Relaxed structures: Pm-3m CuAu3(100) on P212121 BaSiO3(001)

8 cells of CuAu3(100) on 5 of BaSiO3(001), with [011] along [010]; the film is strained by +1.0% and −1.4% in the plane and +0.5% along its normal. The learned potential PET-MAD placed the film on the substrate, for up to three pairs of terminations. DFT then relaxed up to 6 Å on each side of the interface, with the rest of the substrate held and the rest of the film rigid, and the same atoms of each slab alone.

The interface (72 Au, 30 Ba, 24 Cu, 90 O and 30 Si atoms), relaxed in r2SCAN+rVV10:
246
Lattice="0 5.5765 0 -22.8471 0 0 0 0 43.2" pbc="T T F"
O -19.374 2.272 7.13
O -14.805 2.272 7.13
O -10.235 2.272 7.13
O -5.666 2.272 7.13
O -1.097 2.272 7.13
Ba -21.589 3.793 7.421
Ba -17.02 3.793 7.421
Ba -12.45 3.793 7.421
Ba -7.881 3.793 7.421
Ba -3.311 3.793 7.421
O -19.38 5.154 7.918
O -14.811 5.154 7.918
O -10.241 5.154 7.918
O -5.672 5.154 7.918
O -1.102 5.154 7.918
Si -19.076 1.128 8.187
Si -14.507 1.128 8.187
Si -9.937 1.128 8.187
Si -5.368 1.128 8.187
Si -0.798 1.128 8.187
O -22.007 1.173 8.568
O -17.437 1.173 8.568
O -12.868 1.173 8.568
O -8.299 1.173 8.568
O -3.729 1.173 8.568
O -19.721 1.515 9.697
O -15.151 1.515 9.697
O -10.582 1.515 9.697
O -6.013 1.515 9.697
O -1.443 1.515 9.697
Si -21.345 1.656 10.015
Si -16.775 1.656 10.015
Si -12.206 1.656 10.015
Si -7.636 1.656 10.015
Si -3.067 1.656 10.015
O -21.642 3.227 10.205
O -17.072 3.227 10.205
O -12.503 3.227 10.205
O -7.934 3.227 10.205
O -3.364 3.227 10.205
Ba -19.302 4.535 10.871
Ba -14.733 4.535 10.871
Ba -10.164 4.535 10.871
Ba -5.594 4.535 10.871
Ba -1.025 4.535 10.871
O -21.688 0.664 11.22
O -17.119 0.664 11.22
O -12.549 0.664 11.22
O -7.98 0.664 11.22
O -3.41 0.664 11.22
O -19.436 3.43 13.254
O -14.866 3.43 13.254
O -10.297 3.43 13.254
O -5.727 3.43 13.254
O -1.158 3.43 13.254
Ba -21.793 1.756 13.578
Ba -17.224 1.756 13.578
Ba -12.654 1.756 13.578
Ba -8.085 1.756 13.578
Ba -3.515 1.756 13.578
O -19.449 0.448 14.165
O -14.879 0.448 14.165
O -10.31 0.448 14.165
O -5.74 0.448 14.165
O -1.171 0.448 14.165
Si -19.749 4.471 14.428
Si -15.179 4.471 14.428
Si -10.61 4.471 14.428
Si -6.04 4.471 14.428
Si -1.471 4.471 14.428
O -21.371 4.358 14.797
O -16.802 4.358 14.797
O -12.232 4.358 14.797
O -7.663 4.358 14.797
O -3.093 4.358 14.797
O -19.086 4.007 15.886
O -14.517 4.007 15.886
O -9.948 4.007 15.886
O -5.378 4.007 15.886
O -0.809 4.007 15.886
Si -22.034 3.893 16.255
Si -17.464 3.893 16.255
Si -12.895 3.893 16.255
Si -8.325 3.893 16.255
Si -3.756 3.893 16.255
O -21.733 2.341 16.518
O -17.164 2.341 16.518
O -12.595 2.341 16.518
O -8.025 2.341 16.518
O -3.456 2.341 16.518
Ba -19.508 1.032 17.106
Ba -14.939 1.032 17.106
Ba -10.37 1.032 17.106
Ba -5.8 1.032 17.106
Ba -1.231 1.032 17.106
O -21.72 4.935 17.429
O -17.151 4.935 17.429
O -12.582 4.935 17.429
O -8.012 4.935 17.429
O -3.443 4.935 17.429
O -19.367 2.091 19.472
O -14.771 2.074 19.506
O -10.223 2.073 19.502
O -5.652 2.094 19.472
O -1.075 2.118 19.471
Ba -12.452 3.745 19.782
Ba -21.597 3.78 19.778
Ba -17.043 3.767 19.788
Ba -7.859 3.767 19.788
Ba -3.299 3.782 19.776
O -14.809 5.047 20.397
O -10.214 5.049 20.396
O -19.378 5.075 20.404
O -5.63 5.076 20.385
O -1.08 5.096 20.361
Si -19.059 1.05 20.647
Si -5.318 1.05 20.637
Si -0.765 1.065 20.634
Si -14.484 1.016 20.671
Si -9.901 1.021 20.663
O -17.43 1.132 20.987
O -8.273 1.11 21.013
O -21.988 1.152 20.99
O -3.693 1.163 20.98
O -12.862 1.067 21.051
O -19.712 1.531 22.104
O -15.162 1.469 22.131
O -10.563 1.46 22.131
O -5.968 1.506 22.101
O -1.419 1.516 22.101
Si -21.342 1.654 22.447
Si -3.046 1.661 22.441
Si -16.795 1.619 22.452
Si -12.19 1.593 22.487
Si -7.591 1.614 22.453
O -21.651 3.214 22.622
O -17.09 3.183 22.615
O -12.49 3.161 22.607
O -7.904 3.171 22.625
O -3.332 3.225 22.611
Ba -14.721 4.397 23.228
Ba -10.152 4.395 23.236
Ba -19.361 4.459 23.295
Ba -5.525 4.467 23.306
Ba -1.012 4.509 23.278
O -17.186 0.538 23.57
O -7.883 0.511 23.581
O -21.669 0.585 23.592
O -3.403 0.6 23.584
O -12.521 0.542 23.652
Cu -17.084 0.407 25.507
Cu -7.856 0.397 25.52
Cu -12.479 0.582 25.64
Au -17.35 3.203 25.78
Au -7.55 3.176 25.782
Au -21.36 1.083 25.869
Au -3.563 1.089 25.87
Au -14.902 1.695 25.949
Au -10.046 1.686 25.947
Au -12.461 3.452 25.984
Cu -21.283 3.705 26.263
Cu -3.658 3.707 26.265
Cu -15.088 4.32 26.329
Au -1.048 3.902 26.38
Cu -9.815 4.287 26.352
Cu -1.041 1.076 26.542
Au -19.218 5.093 26.823
Au -5.715 5.105 26.828
Au -19.44 2.264 27.632
Au -5.496 2.272 27.654
Au -13.819 0.094 28.019
Au -11.112 0.075 28.012
Au -16.746 5.513 28.04
Au -8.185 5.519 28.051
Au -22.196 5.274 28.174
Au -2.748 5.274 28.173
Au -22.374 2.461 28.261
Au -2.566 2.459 28.26
Au -11.018 2.839 28.307
Au -13.932 2.857 28.302
Au -16.758 2.707 28.365
Au -8.193 2.713 28.361
Au -18.52 4.164 29.866
Au -6.431 4.161 29.876
Au -20.77 1.163 30.007
Au -4.168 1.161 30.011
Au -15.309 1.199 30.133
Au -9.633 1.197 30.134
Cu -1.045 1.185 30.125
Cu -18.138 1.268 30.096
Cu -6.803 1.272 30.095
Cu -12.473 1.368 30.109
Au -1.049 4.038 30.068
Au -12.47 4.22 30.131
Cu -21.101 3.944 30.178
Cu -3.845 3.941 30.174
Cu -15.391 4.089 30.175
Cu -9.558 4.088 30.174
Au -22.466 2.648 32.09
Au -19.612 2.648 32.092
Au -16.755 2.648 32.09
Au -13.901 2.648 32.092
Au -11.043 2.648 32.09
Au -8.189 2.648 32.092
Au -5.331 2.648 32.09
Au -2.477 2.648 32.092
Au -22.468 5.437 32.092
Au -19.61 5.436 32.09
Au -16.757 5.437 32.092
Au -13.899 5.436 32.09
Au -11.045 5.437 32.092
Au -8.187 5.436 32.09
Au -5.333 5.437 32.092
Au -2.475 5.436 32.09
Au -21.037 1.251 34.085
Cu -18.181 1.254 34.125
Au -15.325 1.251 34.085
Cu -12.47 1.254 34.125
Au -9.614 1.251 34.085
Cu -6.758 1.254 34.125
Au -3.902 1.251 34.085
Cu -1.046 1.254 34.125
Cu -21.037 4.043 34.125
Au -18.181 4.039 34.085
Cu -15.325 4.043 34.125
Au -12.47 4.039 34.085
Cu -9.614 4.043 34.125
Au -6.758 4.039 34.085
Cu -3.902 4.043 34.125
Au -1.046 4.039 34.085
Au -22.462 2.645 36.071
Au -19.608 2.645 36.072
Au -16.751 2.645 36.071
Au -13.896 2.645 36.072
Au -11.039 2.645 36.071
Au -8.184 2.645 36.072
Au -5.327 2.645 36.071
Au -2.472 2.645 36.072
Au -22.463 5.433 36.072
Au -19.607 5.433 36.071
Au -16.752 5.433 36.072
Au -13.895 5.433 36.071
Au -11.04 5.433 36.072
Au -8.183 5.433 36.071
Au -5.328 5.433 36.072
Au -2.471 5.433 36.071

The strained slab of Pm-3m CuAu3(100) alone (72 Au and 24 Cu atoms), relaxed in r2SCAN+rVV10:
96
Lattice="0 5.5765 0 -22.8471 0 0 0 0 24" pbc="T T F"
Au -21.006 1.204 7.011
Au -15.328 1.202 7.022
Au -9.844 1.196 6.998
Au -3.87 1.205 7.037
Au -18.199 3.997 7.014
Au -12.503 4 7.035
Au -6.528 3.995 6.999
Au -1.066 3.993 7.021
Cu -18.192 1.204 7.219
Cu -12.527 1.205 7.229
Cu -6.582 1.202 7.23
Cu -1.053 1.206 7.229
Cu -21.014 3.994 7.219
Cu -15.333 3.997 7.23
Cu -9.792 3.997 7.229
Cu -3.846 3.992 7.229
Au -8.189 2.598 8.884
Au -8.186 5.386 8.895
Au -22.456 2.601 9.038
Au -16.765 2.6 9.049
Au -22.457 5.388 9.038
Au -19.609 2.599 9.065
Au -13.916 2.601 9.071
Au -11.063 2.598 9.115
Au -5.315 2.598 9.12
Au -2.46 2.598 9.082
Au -19.611 5.387 9.068
Au -16.766 5.389 9.054
Au -13.916 5.388 9.078
Au -11.062 5.387 9.125
Au -5.312 5.385 9.123
Au -2.46 5.389 9.081
Cu -18.191 1.207 11.049
Au -9.542 1.21 11.038
Cu -6.784 1.205 11.022
Cu -1.031 1.207 11.05
Cu -21.038 3.995 11.045
Cu -9.597 3.995 11.023
Au -6.837 3.991 11.038
Au -21.047 1.207 11.069
Au -15.343 1.209 11.074
Cu -12.476 1.207 11.067
Au -3.89 1.206 11.092
Au -18.183 3.994 11.072
Cu -15.342 3.997 11.053
Au -12.489 3.992 11.09
Cu -3.901 3.995 11.069
Au -1.028 3.994 11.072
Au -22.468 2.601 13.065
Au -19.614 2.602 13.067
Au -16.757 2.601 13.065
Au -13.903 2.602 13.067
Au -11.045 2.601 13.065
Au -8.191 2.602 13.067
Au -5.333 2.601 13.065
Au -2.479 2.602 13.067
Au -22.47 5.39 13.067
Au -19.613 5.389 13.065
Au -16.759 5.39 13.067
Au -13.901 5.389 13.065
Au -11.047 5.39 13.067
Au -8.189 5.389 13.065
Au -5.335 5.39 13.067
Au -2.477 5.389 13.065
Au -21.039 1.204 15.06
Cu -18.183 1.208 15.1
Au -15.328 1.204 15.06
Cu -12.472 1.208 15.1
Au -9.616 1.204 15.06
Cu -6.76 1.208 15.1
Au -3.904 1.204 15.06
Cu -1.048 1.208 15.1
Cu -21.039 3.996 15.1
Au -18.183 3.993 15.06
Cu -15.328 3.996 15.1
Au -12.472 3.993 15.06
Cu -9.616 3.996 15.1
Au -6.76 3.993 15.06
Cu -3.904 3.996 15.1
Au -1.048 3.993 15.06
Au -22.465 2.598 17.046
Au -19.61 2.598 17.046
Au -16.753 2.598 17.046
Au -13.898 2.598 17.046
Au -11.041 2.598 17.046
Au -8.186 2.598 17.046
Au -5.329 2.598 17.046
Au -2.474 2.598 17.046
Au -22.466 5.386 17.046
Au -19.609 5.387 17.046
Au -16.754 5.386 17.046
Au -13.897 5.387 17.046
Au -11.042 5.386 17.046
Au -8.185 5.387 17.046
Au -5.33 5.386 17.046
Au -2.473 5.387 17.046

The interface (72 Au, 30 Ba, 24 Cu, 90 O and 30 Si atoms), relaxed in r2SCAN+rVV10:
246
Lattice="0 5.5765 0 -22.8471 0 0 0 0 43.2" pbc="T T F"
O -19.374 2.272 7.06
O -14.805 2.272 7.06
O -10.235 2.272 7.06
O -5.666 2.272 7.06
O -1.097 2.272 7.06
Ba -21.589 3.793 7.351
Ba -17.02 3.793 7.351
Ba -12.45 3.793 7.351
Ba -7.881 3.793 7.351
Ba -3.311 3.793 7.351
O -19.38 5.154 7.848
O -14.811 5.154 7.848
O -10.241 5.154 7.848
O -5.672 5.154 7.848
O -1.102 5.154 7.848
Si -19.076 1.128 8.117
Si -14.507 1.128 8.117
Si -9.937 1.128 8.117
Si -5.368 1.128 8.117
Si -0.798 1.128 8.117
O -22.007 1.173 8.498
O -17.437 1.173 8.498
O -12.868 1.173 8.498
O -8.299 1.173 8.498
O -3.729 1.173 8.498
O -19.721 1.515 9.627
O -15.151 1.515 9.627
O -10.582 1.515 9.627
O -6.013 1.515 9.627
O -1.443 1.515 9.627
Si -21.345 1.656 9.945
Si -16.775 1.656 9.945
Si -12.206 1.656 9.945
Si -7.636 1.656 9.945
Si -3.067 1.656 9.945
O -21.642 3.227 10.135
O -17.072 3.227 10.135
O -12.503 3.227 10.135
O -7.934 3.227 10.135
O -3.364 3.227 10.135
Ba -19.302 4.535 10.801
Ba -14.733 4.535 10.801
Ba -10.164 4.535 10.801
Ba -5.594 4.535 10.801
Ba -1.025 4.535 10.801
O -21.688 0.664 11.15
O -17.119 0.664 11.15
O -12.549 0.664 11.15
O -7.98 0.664 11.15
O -3.41 0.664 11.15
O -19.436 3.43 13.184
O -14.866 3.43 13.184
O -10.297 3.43 13.184
O -5.727 3.43 13.184
O -1.158 3.43 13.184
Ba -21.793 1.756 13.507
Ba -17.224 1.756 13.507
Ba -12.654 1.756 13.507
Ba -8.085 1.756 13.507
Ba -3.515 1.756 13.507
O -19.449 0.448 14.095
O -14.879 0.448 14.095
O -10.31 0.448 14.095
O -5.74 0.448 14.095
O -1.171 0.448 14.095
Si -19.749 4.471 14.358
Si -15.179 4.471 14.358
Si -10.61 4.471 14.358
Si -6.04 4.471 14.358
Si -1.471 4.471 14.358
O -21.371 4.358 14.727
O -16.802 4.358 14.727
O -12.232 4.358 14.727
O -7.663 4.358 14.727
O -3.093 4.358 14.727
O -19.086 4.007 15.816
O -14.517 4.007 15.816
O -9.948 4.007 15.816
O -5.378 4.007 15.816
O -0.809 4.007 15.816
Si -22.034 3.893 16.185
Si -17.464 3.893 16.185
Si -12.895 3.893 16.185
Si -8.325 3.893 16.185
Si -3.756 3.893 16.185
O -21.733 2.341 16.448
O -17.164 2.341 16.448
O -12.595 2.341 16.448
O -8.025 2.341 16.448
O -3.456 2.341 16.448
Ba -19.508 1.032 17.036
Ba -14.939 1.032 17.036
Ba -10.37 1.032 17.036
Ba -5.8 1.032 17.036
Ba -1.231 1.032 17.036
O -21.72 4.935 17.359
O -17.151 4.935 17.359
O -12.582 4.935 17.359
O -8.012 4.935 17.359
O -3.443 4.935 17.359
O -19.359 2.121 19.401
O -14.792 2.104 19.425
O -10.229 2.124 19.399
O -5.67 2.107 19.426
O -1.096 2.116 19.408
Ba -21.594 3.784 19.714
Ba -17.023 3.785 19.715
Ba -12.461 3.78 19.715
Ba -7.882 3.787 19.714
Ba -3.318 3.782 19.717
O -19.361 5.104 20.318
O -14.802 5.088 20.342
O -10.238 5.109 20.32
O -5.654 5.088 20.339
O -1.1 5.099 20.326
Si -19.05 1.081 20.576
Si -14.487 1.063 20.6
Si -9.916 1.084 20.572
Si -5.356 1.066 20.6
Si -0.778 1.073 20.579
O -22 1.157 20.926
O -17.426 1.177 20.936
O -8.293 1.168 20.93
O -12.865 1.145 20.965
O -3.732 1.172 20.956
O -19.714 1.543 22.03
O -1.438 1.537 22.041
O -10.572 1.562 22.028
O -15.153 1.516 22.063
O -6.024 1.503 22.066
Si -21.346 1.635 22.4
Si -16.785 1.646 22.411
Si -12.196 1.65 22.414
Si -7.659 1.646 22.41
Si -3.062 1.649 22.413
O -21.651 3.2 22.557
O -17.068 3.209 22.599
O -12.518 3.208 22.585
O -7.929 3.216 22.562
O -3.366 3.207 22.611
Ba -19.326 4.473 23.137
Ba -10.164 4.471 23.12
Ba -14.733 4.484 23.18
Ba -5.599 4.48 23.174
Ba -1.002 4.483 23.155
O -21.651 0.553 23.53
O -17.134 0.556 23.528
O -8.028 0.582 23.544
O -3.386 0.553 23.535
O -12.481 0.568 23.559
Au -17.455 0.652 25.867
Au -11.764 0.704 25.858
Au -8.861 0.728 25.889
Au -3.175 0.654 25.871
Au -20.337 0.624 26.024
Au -0.32 0.624 26.106
Au -17.462 3.421 26.073
Au -3.174 3.428 26.064
Au -11.749 3.482 26.095
Au -8.877 3.502 26.128
Au -14.613 0.659 26.196
Au -6.022 0.668 26.175
Au -20.319 3.388 26.163
Au -0.32 3.388 26.21
Au -14.607 3.429 26.272
Au -6.031 3.441 26.254
Cu -10.316 2.069 27.932
Au -18.832 1.921 28.014
Au -1.837 1.943 28.038
Cu -18.884 4.816 27.97
Cu -1.768 4.817 28.006
Au -10.332 5.003 27.968
Cu -21.727 2.006 28.092
Cu -16.082 2.03 28.068
Au -13.068 1.99 28.067
Au -7.544 2.002 28.076
Cu -4.57 2.036 28.056
Au -21.719 4.844 28.077
Cu -13.122 4.843 28.055
Au -16.147 4.883 28.057
Cu -7.504 4.856 28.064
Au -4.498 4.891 28.05
Au -14.604 0.643 30.037
Au -6.037 0.644 30.043
Au -20.297 3.409 30.018
Au -17.47 3.419 30.036
Au -14.599 3.435 30.004
Au -6.037 3.44 30.01
Au -3.176 3.425 30.047
Au -0.335 3.412 30.015
Au -11.723 3.452 30.015
Au -8.917 3.458 30.011
Au -20.307 0.629 30.065
Au -17.466 0.636 30.096
Au -3.18 0.639 30.102
Au -0.33 0.628 30.055
Au -11.738 0.65 30.087
Au -8.906 0.656 30.079
Au -18.886 2.035 32.042
Au -13.175 2.035 32.042
Au -7.463 2.035 32.042
Au -1.751 2.035 32.042
Au -21.742 4.823 32.042
Au -16.03 4.823 32.042
Au -10.319 4.823 32.042
Au -4.607 4.823 32.042
Cu -21.747 2.036 32.06
Cu -16.035 2.036 32.06
Cu -10.324 2.036 32.06
Cu -4.612 2.036 32.06
Cu -18.891 4.824 32.06
Cu -13.179 4.824 32.06
Cu -7.468 4.824 32.06
Cu -1.756 4.824 32.06
Au -20.312 0.64 34.066
Au -17.455 0.64 34.066
Au -14.601 0.64 34.066
Au -11.743 0.64 34.066
Au -8.889 0.64 34.066
Au -6.032 0.64 34.066
Au -3.177 0.64 34.066
Au -0.32 0.64 34.066
Au -20.311 3.428 34.066
Au -17.456 3.428 34.066
Au -14.599 3.428 34.066
Au -11.745 3.428 34.066
Au -8.887 3.428 34.066
Au -6.033 3.428 34.066
Au -3.176 3.428 34.066
Au -0.321 3.428 34.066
Cu -21.736 2.036 35.907
Cu -16.025 2.036 35.907
Cu -10.313 2.036 35.907
Cu -4.601 2.036 35.907
Cu -18.88 4.824 35.907
Cu -13.169 4.824 35.907
Cu -7.457 4.824 35.907
Cu -1.745 4.824 35.907
Au -18.882 2.032 36.128
Au -13.17 2.032 36.128
Au -7.459 2.032 36.128
Au -1.747 2.032 36.128
Au -21.738 4.82 36.128
Au -16.026 4.82 36.128
Au -10.315 4.82 36.128
Au -4.603 4.82 36.128

The strained slab of Pm-3m CuAu3(100) alone (72 Au and 24 Cu atoms), relaxed in r2SCAN+rVV10:
96
Lattice="0 5.5765 0 -22.8471 0 0 0 0 24" pbc="T T F"
Au -20.316 0.634 6.987
Au -17.46 0.634 6.987
Au -14.604 0.634 6.987
Au -11.748 0.634 6.987
Au -8.893 0.634 6.987
Au -6.037 0.634 6.987
Au -3.181 0.634 6.987
Au -0.325 0.634 6.987
Au -20.316 3.422 6.987
Au -17.46 3.422 6.987
Au -14.604 3.422 6.987
Au -11.749 3.422 6.987
Au -8.892 3.422 6.987
Au -6.037 3.422 6.987
Au -3.181 3.422 6.987
Au -0.325 3.422 6.987
Cu -21.746 2.03 8.923
Cu -16.034 2.03 8.923
Cu -10.322 2.03 8.923
Cu -4.61 2.03 8.923
Cu -18.89 4.818 8.923
Cu -13.178 4.818 8.923
Cu -7.466 4.818 8.923
Cu -1.754 4.818 8.923
Au -18.889 2.029 8.954
Au -13.177 2.029 8.954
Au -7.465 2.029 8.954
Au -1.754 2.029 8.954
Au -21.745 4.817 8.954
Au -16.033 4.817 8.954
Au -10.321 4.817 8.954
Au -4.61 4.817 8.954
Au -20.318 0.636 10.947
Au -17.462 0.635 10.947
Au -14.606 0.636 10.947
Au -11.75 0.635 10.947
Au -8.895 0.636 10.947
Au -6.038 0.635 10.947
Au -3.183 0.636 10.947
Au -0.326 0.635 10.947
Au -20.318 3.424 10.947
Au -17.462 3.424 10.947
Au -14.606 3.424 10.947
Au -11.751 3.424 10.947
Au -8.894 3.424 10.947
Au -6.039 3.424 10.947
Au -3.182 3.424 10.947
Au -0.327 3.424 10.947
Au -18.889 2.03 12.944
Au -13.177 2.03 12.944
Au -7.465 2.03 12.944
Au -1.754 2.03 12.944
Au -21.745 4.818 12.944
Au -16.033 4.818 12.944
Au -10.321 4.818 12.944
Au -4.609 4.818 12.944
Cu -21.75 2.031 12.961
Cu -16.038 2.031 12.961
Cu -10.326 2.031 12.961
Cu -4.614 2.031 12.961
Cu -18.894 4.82 12.961
Cu -13.182 4.82 12.961
Cu -7.47 4.82 12.961
Cu -1.758 4.82 12.961
Au -20.315 0.635 14.967
Au -17.457 0.635 14.967
Au -14.603 0.635 14.967
Au -11.746 0.635 14.967
Au -8.891 0.635 14.967
Au -6.034 0.635 14.967
Au -3.179 0.635 14.967
Au -0.322 0.635 14.967
Au -20.313 3.423 14.967
Au -17.459 3.423 14.967
Au -14.602 3.423 14.967
Au -11.747 3.423 14.967
Au -8.89 3.423 14.967
Au -6.035 3.423 14.967
Au -3.178 3.423 14.967
Au -0.324 3.423 14.967
Cu -21.739 2.031 16.809
Cu -16.027 2.031 16.809
Cu -10.315 2.031 16.809
Cu -4.603 2.031 16.809
Cu -18.883 4.819 16.809
Cu -13.171 4.819 16.809
Cu -7.459 4.819 16.809
Cu -1.747 4.819 16.809
Au -18.885 2.027 17.03
Au -13.173 2.027 17.03
Au -7.461 2.027 17.03
Au -1.749 2.027 17.03
Au -21.741 4.816 17.03
Au -16.029 4.816 17.03
Au -10.317 4.816 17.03
Au -4.605 4.816 17.03
